Relaxed point defects in HgIn6Te4 (P-1)

Each is one defect in a periodic cell, named by the atoms that it adds and removes. Nearby atoms may have rearranged, and its site needn't be the most stable one. Unless it was free, the lattice is the bulk crystal's, which may come from another functional.

One In vacancy (Hg5In29Te20), relaxed in r2SCAN+rVV10:
54
Lattice="-8.6074 -0.8805 8.1781 -4.8301 7.0695 -8.5854 -26.9709 -7.3627 7.9386" pbc="T T T"
Te -7.538 6.566 -6.001
In -16.832 3.447 -3.285
Te -13.567 3.42 -3.122
In -10.423 3.495 -3.052
Te -7.23 3.464 -2.845
In -21.784 2.202 -0.989
In -14.977 2.144 -0.633
In -8.567 2.015 -0.388
Hg -13.433 5.876 -0.444
Hg -19.476 0.311 -0.27
In -17.604 4.211 -0.331
Hg -12.841 0.131 -0.198
Hg -6.309 0.103 -0.085
In -11.157 4.032 -0.052
Te -28.15 -0.753 1.908
Te -25.266 2.475 1.902
Te -21.773 -0.686 2.042
In -22.149 2.484 2.028
Te -18.929 2.606 2.1
In -31.317 -0.594 2.227
Te -15.372 -0.597 2.193
Te -9.006 -0.565 2.33
In -15.757 2.536 2.33
Te -12.543 2.615 2.338
In -24.923 -0.649 2.388
In -18.512 -0.664 2.48
In -12.089 -0.622 2.48
In -9.331 2.569 2.644
In -5.855 -0.458 2.765
In -34.592 -0.712 4.949
In -28.222 -0.665 4.967
In -31.007 -3.802 5.109
In -21.817 -0.616 5.073
Te -31.381 -0.705 5.211
In -15.421 -0.56 5.199
In -9.102 -0.484 5.33
Te -24.999 -0.501 5.396
In -24.343 -3.853 5.523
Te -27.898 -3.795 5.456
Te -21.318 -3.772 5.512
Te -15.137 -3.657 5.492
Te -18.557 -0.538 5.533
Te -12.268 -0.48 5.457
In -19.215 -2.766 7.616
Hg -33.845 -1.497 7.656
In -29.092 -5.59 7.819
In -25.872 -2.664 7.788
In -31.652 -3.484 8.119
In -22.575 -5.548 8.21
Te -26.882 -4.636 10.185
Te -33.157 -4.668 10.636
In -29.933 -4.715 10.734
In -23.93 -4.513 10.684
Te -32.902 -7.792 13.689

One Te vacancy (Hg5In30Te19), relaxed in r2SCAN+rVV10:
54
Lattice="-8.6074 -0.8805 8.1781 -4.8301 7.0695 -8.5854 -26.9709 -7.3627 7.9386" pbc="T T T"
Te -7.518 6.53 -6.204
In -16.771 3.461 -3.148
In -10.314 3.422 -2.958
Te -13.562 3.382 -2.859
Te -7.219 3.501 -2.608
In -21.602 1.951 -0.703
In -15.057 1.793 -0.454
Hg -13.17 5.984 -0.39
Hg -19.202 0.187 -0.329
Hg -12.787 -0.138 -0.216
In -8.478 1.812 -0.201
In -17.56 3.986 -0.225
In -11.067 3.954 -0.035
Te -28.013 -0.797 1.833
Te -25.231 2.493 2.034
Te -21.693 -0.596 2.127
In -24.84 -0.806 2.153
Te -18.864 2.544 2.235
In -31.285 -0.684 2.276
Te -15.387 -0.562 2.315
In -22.091 2.527 2.302
Te -12.554 2.556 2.335
In -18.566 -0.596 2.47
Te -9.065 -0.573 2.49
In -15.743 2.594 2.544
In -12.256 -0.577 2.668
In -9.427 2.568 2.684
In -5.873 -0.5 2.805
In -34.49 -0.596 4.776
In -28.18 -0.65 4.893
In -30.912 -3.734 5.136
In -21.809 -0.569 5.082
In -18.358 -3.763 5.177
Te -21.458 -3.707 5.23
Te -37.511 -0.816 5.173
Te -25.053 -0.549 5.218
In -24.512 -3.952 5.258
In -31.311 -0.718 5.292
In -15.489 -0.507 5.291
Te -27.793 -3.814 5.434
Te -15.117 -3.692 5.382
Te -18.61 -0.64 5.485
In -9.191 -0.447 5.487
Te -12.303 -0.315 5.679
Hg -33.144 -1.033 7.553
In -25.596 -2.748 7.811
In -28.97 -5.608 8.059
Hg -14.962 -1.175 8.082
In -19.131 -2.934 8.234
In -22.38 -5.643 8.258
Te -26.841 -4.6 10.332
Te -33.248 -4.763 10.419
In -30.281 -4.453 10.432
In -23.848 -4.471 10.567

One Hg vacancy (Hg4In30Te20), relaxed in r2SCAN+rVV10:
54
Lattice="-8.6074 -0.8805 8.1781 -4.8301 7.0695 -8.5854 -26.9709 -7.3627 7.9386" pbc="T T T"
Te -7.468 6.514 -6.297
In -16.73 3.458 -3.113
Te -13.584 3.403 -2.772
Te -7.167 3.457 -2.663
In -10.385 3.508 -2.589
In -21.289 1.895 -0.572
Hg -25.641 -0.012 -0.517
Hg -19.014 0 -0.405
In -14.964 1.697 -0.407
In -8.487 1.734 -0.218
In -17.622 3.803 -0.15
In -11.53 4.596 0.029
Te -28.05 -0.792 1.973
Te -25.237 2.471 2.042
Te -21.691 -0.68 2.055
Te -12.548 2.549 2.117
In -24.902 -0.657 2.256
Te -15.38 -0.694 2.265
In -22.082 2.478 2.381
Te -9.068 -0.607 2.505
In -18.58 -0.46 2.462
In -15.748 2.525 2.478
Te -18.899 2.605 2.473
In -9.466 2.586 2.492
In -12.217 -0.546 2.59
In -5.91 -0.405 2.732
In -34.459 -0.743 4.724
In -31 -3.69 4.812
In -28.249 -0.66 4.925
In -24.629 -3.708 5.075
In -21.85 -0.618 5.061
In -18.249 -3.755 5.185
Te -24.976 -0.591 5.247
In -15.512 -0.563 5.244
Te -27.798 -3.79 5.273
Te -21.421 -3.782 5.342
Te -31.289 -0.625 5.331
Te -15.106 -3.727 5.461
Te -18.635 -0.563 5.469
Te -12.314 -0.49 5.607
In -9.075 -0.527 5.61
In -29.624 -5.011 7.455
In -22.97 -5.112 7.693
In -31.983 -2.84 7.721
Hg -21.275 -1.123 7.888
In -25.509 -2.952 8.004
Hg -14.911 -1.21 8.019
In -19.002 -3.045 8.214
In -27.334 -7.025 8.488
Te -33.136 -4.692 10.26
Te -26.754 -4.697 10.299
In -30.014 -4.697 10.499
In -23.632 -4.751 10.648
Te -32.863 -7.757 13.687
